Relaxed surfaces of PdBeSe2 (P42/mmc)

Miller indices refer to the conventional cell with roughly a = 3.6 Å, c = 11.7 Å. A slab's termination, or an adsorbate's site, needn't be the most stable one. Unless it was free, the lattice is the bulk crystal's, which may come from another functional.

A (001) slab (4 Be, 4 Pd and 8 Se atoms), relaxed in r2SCAN:
16
Lattice="5.2081 0 0 0 5.2081 0 0 0 25.7496" pbc="T T F"
Se 4.012 1.408 8.327
Se 1.196 3.8 8.327
Be 2.604 0 8.675
Pd 0 0 10.004
Pd 2.604 2.604 10.004
Se 3.912 1.308 11.638
Se 1.296 3.9 11.638
Be 2.604 0 12.865
Be 0 2.604 12.885
Se 1.308 1.296 14.112
Se 3.9 3.912 14.112
Pd 0 0 15.746
Pd 2.604 2.604 15.746
Be 0 2.604 17.075
Se 1.408 1.196 17.423
Se 3.8 4.012 17.423

A (001) slab (2 Be, 2 Pd and 4 Se atoms), relaxed in r2SCAN with the first 4 atoms held:
8
Lattice="3.6827 0 0 0 3.6827 0 0 0 24.1197" pbc="T T F"
Be 1.841 1.841 10.007
Se 1.841 0 11.245
Pd 0 0 12.875
Se 1.841 0 14.505
Pd 0 0 7.288
Se 0 1.841 8.74
Be 1.841 1.841 15.797
Se 0 1.841 16.984

A (102) slab (8 Be, 8 Pd and 16 Se atoms), relaxed in r2SCAN:
32
Lattice="3.6827 0 0 0 13.6308 0 0 0 25.3376" pbc="T T F"
Se 1.841 8.249 7.003
Se 0 5.166 7.383
Be 1.841 6.271 7.973
Pd 0 2.905 8.087
Pd 0 9.462 8.115
Se 0 0.432 8.542
Be 1.841 12.946 8.645
Se 1.841 10.852 9.011
Se 1.841 6.333 10.214
Se 0 3.223 10.438
Pd 0 0.841 11.059
Be 1.841 4.321 11.061
Pd 0 7.643 11.17
Be 1.841 11.008 11.21
Se 0 12.111 11.848
Se 1.841 9 12.087
Se 1.841 4.332 13.25
Se 0 1.221 13.49
Be 1.841 2.325 14.127
Pd 0 5.689 14.168
Be 1.841 9.012 14.277
Pd 0 12.491 14.278
Se 0 10.109 14.9
Se 1.841 7 15.124
Se 1.841 2.48 16.327
Be 1.841 0.387 16.692
Se 0 12.901 16.795
Pd 0 3.87 17.222
Pd 0 10.427 17.25
Be 1.841 7.061 17.365
Se 0 8.167 17.955
Se 1.841 5.084 18.334

A (100) slab (6 Be, 6 Pd and 12 Se atoms), relaxed in r2SCAN:
24
Lattice="3.6827 0 0 0 11.4696 0 0 0 25.328" pbc="T T F"
Se 0 7.48 7.156
Be 1.841 8.436 7.755
Se 1.841 1.821 8.723
Pd 0 0.211 9.088
Pd 0 5.951 9.052
Se 1.841 10.049 9.186
Be 1.841 2.904 10.599
Se 0 4.174 10.744
Se 0 7.441 10.925
Be 1.841 8.73 10.935
Se 1.841 1.638 12.48
Pd 0 0 12.664
Pd 0 5.735 12.664
Se 1.841 9.832 12.848
Be 1.841 2.74 14.393
Se 0 4.029 14.403
Se 0 7.296 14.584
Be 1.841 8.566 14.729
Se 1.841 1.421 16.141
Pd 0 11.259 16.24
Pd 0 5.519 16.276
Se 1.841 9.649 16.605
Be 1.841 3.033 17.573
Se 0 3.99 18.172

A (101) slab (12 Be, 12 Pd and 24 Se atoms), relaxed in r2SCAN with the first 16 atoms held:
48
Lattice="7.3653 0 0 0 12.0463 0 0 0 23.9224" pbc="T T F"
Pd 0 4.334 10.646
Pd 3.683 4.334 10.646
Be 1.841 1.041 11.523
Be 5.524 1.041 11.523
Se 0 2.22 11.901
Se 3.683 2.22 11.901
Se 1.841 8.243 11.901
Se 5.524 8.243 11.901
Pd 0 9.795 12.4
Pd 3.683 9.795 12.4
Se 0 5.323 12.898
Se 3.683 5.323 12.898
Se 1.841 11.346 12.898
Se 5.524 11.346 12.898
Be 1.841 6.502 13.276
Be 5.524 6.502 13.276
Se 0 3.256 7.72
Se 3.683 3.256 7.72
Se 1.841 9.394 8.245
Se 5.524 9.394 8.245
Pd 1.841 4.92 8.458
Pd 5.524 4.92 8.458
Be 1.841 2.416 8.592
Be 5.524 2.416 8.592
Pd 0 10.897 8.945
Pd 3.683 10.897 8.945
Se 1.841 0.423 9.411
Se 5.524 0.423 9.411
Se 0 6.437 9.423
Se 3.683 6.437 9.423
Be 1.841 7.865 9.75
Be 5.524 7.865 9.75
Pd 0 3.175 14.178
Pd 3.683 3.175 14.178
Be 1.841 11.935 15.072
Be 5.524 11.935 15.072
Se 0 1.053 15.352
Se 3.683 1.053 15.352
Se 1.841 7.184 15.353
Se 5.524 7.184 15.353
Pd 0 8.764 15.772
Pd 3.683 8.764 15.772
Be 1.841 5.163 16.135
Be 5.524 5.163 16.135
Se 0 4.117 16.493
Se 3.683 4.117 16.493
Se 1.841 10.242 16.465
Se 5.524 10.242 16.465

A (114) slab (12 Be, 12 Pd and 24 Se atoms), relaxed in r2SCAN:
48
Lattice="5.2081 0 0 0 15.4934 0 0 0 24.1824" pbc="T T F"
Se 1.322 6.488 7.084
Se 3.886 14.235 7.084
Se 1.352 2.791 7.346
Se 3.856 10.538 7.346
Pd 0.117 0.694 7.487
Pd 5.091 8.441 7.487
Be 0.423 4.678 7.792
Be 4.786 12.425 7.792
Be 2.597 2.862 9.125
Se 3.881 4.673 9.05
Be 2.611 10.609 9.125
Se 1.327 12.419 9.05
Pd 2.601 6.774 9.191
Pd 2.607 14.521 9.191
Se 3.919 1.069 9.356
Se 1.29 8.816 9.356
Se 1.34 2.907 10.991
Se 3.868 10.654 10.991
Be 0.037 1.123 11.144
Pd 5.201 4.979 11.117
Be 5.171 8.87 11.144
Pd 0.007 12.725 11.117
Se 3.897 7.06 11.268
Se 1.311 14.807 11.268
Se 3.915 1.168 12.914
Se 1.293 8.915 12.914
Be 2.567 7.105 13.038
Be 2.641 14.852 13.038
Pd 2.611 3.249 13.066
Pd 2.597 10.996 13.066
Se 1.264 5.321 13.192
Se 3.944 13.068 13.192
Se 3.894 7.159 14.826
Se 1.314 14.906 14.826
Pd 0.003 1.454 14.992
Pd 5.205 9.201 14.992
Se 3.931 3.555 15.132
Be 0.007 5.366 15.058
Se 1.277 11.302 15.132
Be 5.201 13.113 15.058
Be 2.182 3.55 16.39
Be 3.027 11.297 16.39
Pd 2.487 7.534 16.695
Pd 2.721 15.281 16.695
Se 1.252 5.437 16.837
Se 3.956 13.184 16.837
Se 1.282 1.74 17.098
Se 3.926 9.487 17.098
